Relaxed crystal structures

Ba3Sc4O9 (R-3), relaxed in r2SCAN:
{"group": "R-3", "cell": {"a": 5.791, "c": 23.806}, "sites": [["Ba", "3a", 0, 0, 0], ["Ba", "6c", 0, 0, 0.4213], ["Sc", "6c", 0, 0, 0.1577], ["Sc", "6c", 0, 0, 0.2821], ["O", "9e", 0.5, 0, 0], ["O", "18f", 0.011, 0.4824, 0.4438]]}

Ba3Y4O9 (R3), relaxed in r2SCAN:
{"group": "R3", "cell": {"a": 6.094, "c": 25.421}, "sites": [["Ba", "3a", 0, 0, 0.083], ["Ba", "3a", 0, 0, 0.919], ["Ba", "3a", 0, 0, 0.4945], ["Y", "3a", 0, 0, 0.2202], ["Y", "3a", 0, 0, 0.7836], ["Y", "3a", 0, 0, 0.3453], ["Y", "3a", 0, 0, 0.6586], ["O", "9b", 0.5821, 0.0147, 0.058], ["O", "9b", 0.4123, 0.9807, 0.9487], ["O", "9b", 0.4425, 0.0027, 0.5011]]}

Ba3Sc2O6 (I4/mmm), relaxed in r2SCAN:
{"group": "I4/mmm", "cell": {"a": 4.149, "c": 21.416}, "sites": [["Ba", "2a", 0, 0, 0], ["Ba", "4e", 0, 0, 0.1817], ["Sc", "4e", 0, 0, 0.6029], ["O", "8g", 0, 0.5, 0.0856], ["O", "4e", 0, 0, 0.6942]]}

Ba2Sc2O5 (P4/mmm), relaxed in r2SCAN:
{"group": "P4/mmm", "cell": {"a": 4.143, "c": 8.227}, "sites": [["Ba", "1a", 0, 0, 0], ["Ba", "1b", 0, 0, 0.5], ["Sc", "2h", 0.5, 0.5, 0.2611], ["O", "4i", 0, 0.5, 0.2209], ["O", "1d", 0.5, 0.5, 0.5]]}

Ba3Y4O9 (R3), relaxed in PBEsol:
{"group": "R3", "cell": {"a": 6.047, "c": 25.254}, "sites": [["Ba", "3a", 0, 0, 0.083], ["Ba", "3a", 0, 0, 0.9186], ["Ba", "3a", 0, 0, 0.4924], ["Y", "3a", 0, 0, 0.2202], ["Y", "3a", 0, 0, 0.7836], ["Y", "3a", 0, 0, 0.3452], ["Y", "3a", 0, 0, 0.6586], ["O", "9b", 0.5835, 0.0146, 0.0582], ["O", "9b", 0.4077, 0.9797, 0.9491], ["O", "9b", 0.4384, 0.0034, 0.501]]}

Ba3Y4O9 (R-3c), relaxed in r2SCAN:
{"group": "R-3c", "cell": {"a": 6.121, "c": 50.347}, "sites": [["Ba", "6a", 0, 0, 0.25], ["Ba", "12c", 0, 0, 0.0406], ["Y", "12c", 0, 0, 0.109], ["Y", "12c", 0, 0, 0.1719], ["O", "36f", 0.4118, 0.9826, 0.0274], ["O", "18e", 0.4305, 0, 0.25]]}

Ba3Y4O9 (P6322), relaxed in r2SCAN:
{"group": "P6_322", "cell": {"a": 6.093, "c": 16.967}, "sites": [["Ba", "2a", 0, 0, 0], ["Ba", "4f", "1/3", "2/3", 0.6297], ["Y", "4f", "1/3", "2/3", 0.0736], ["Y", "2c", "1/3", "2/3", 0.25], ["Y", "2b", 0, 0, 0.25], ["O", "6g", 0.4344, 0, 0], ["O", "12i", 0.6575, 0.904, 0.1668]]}
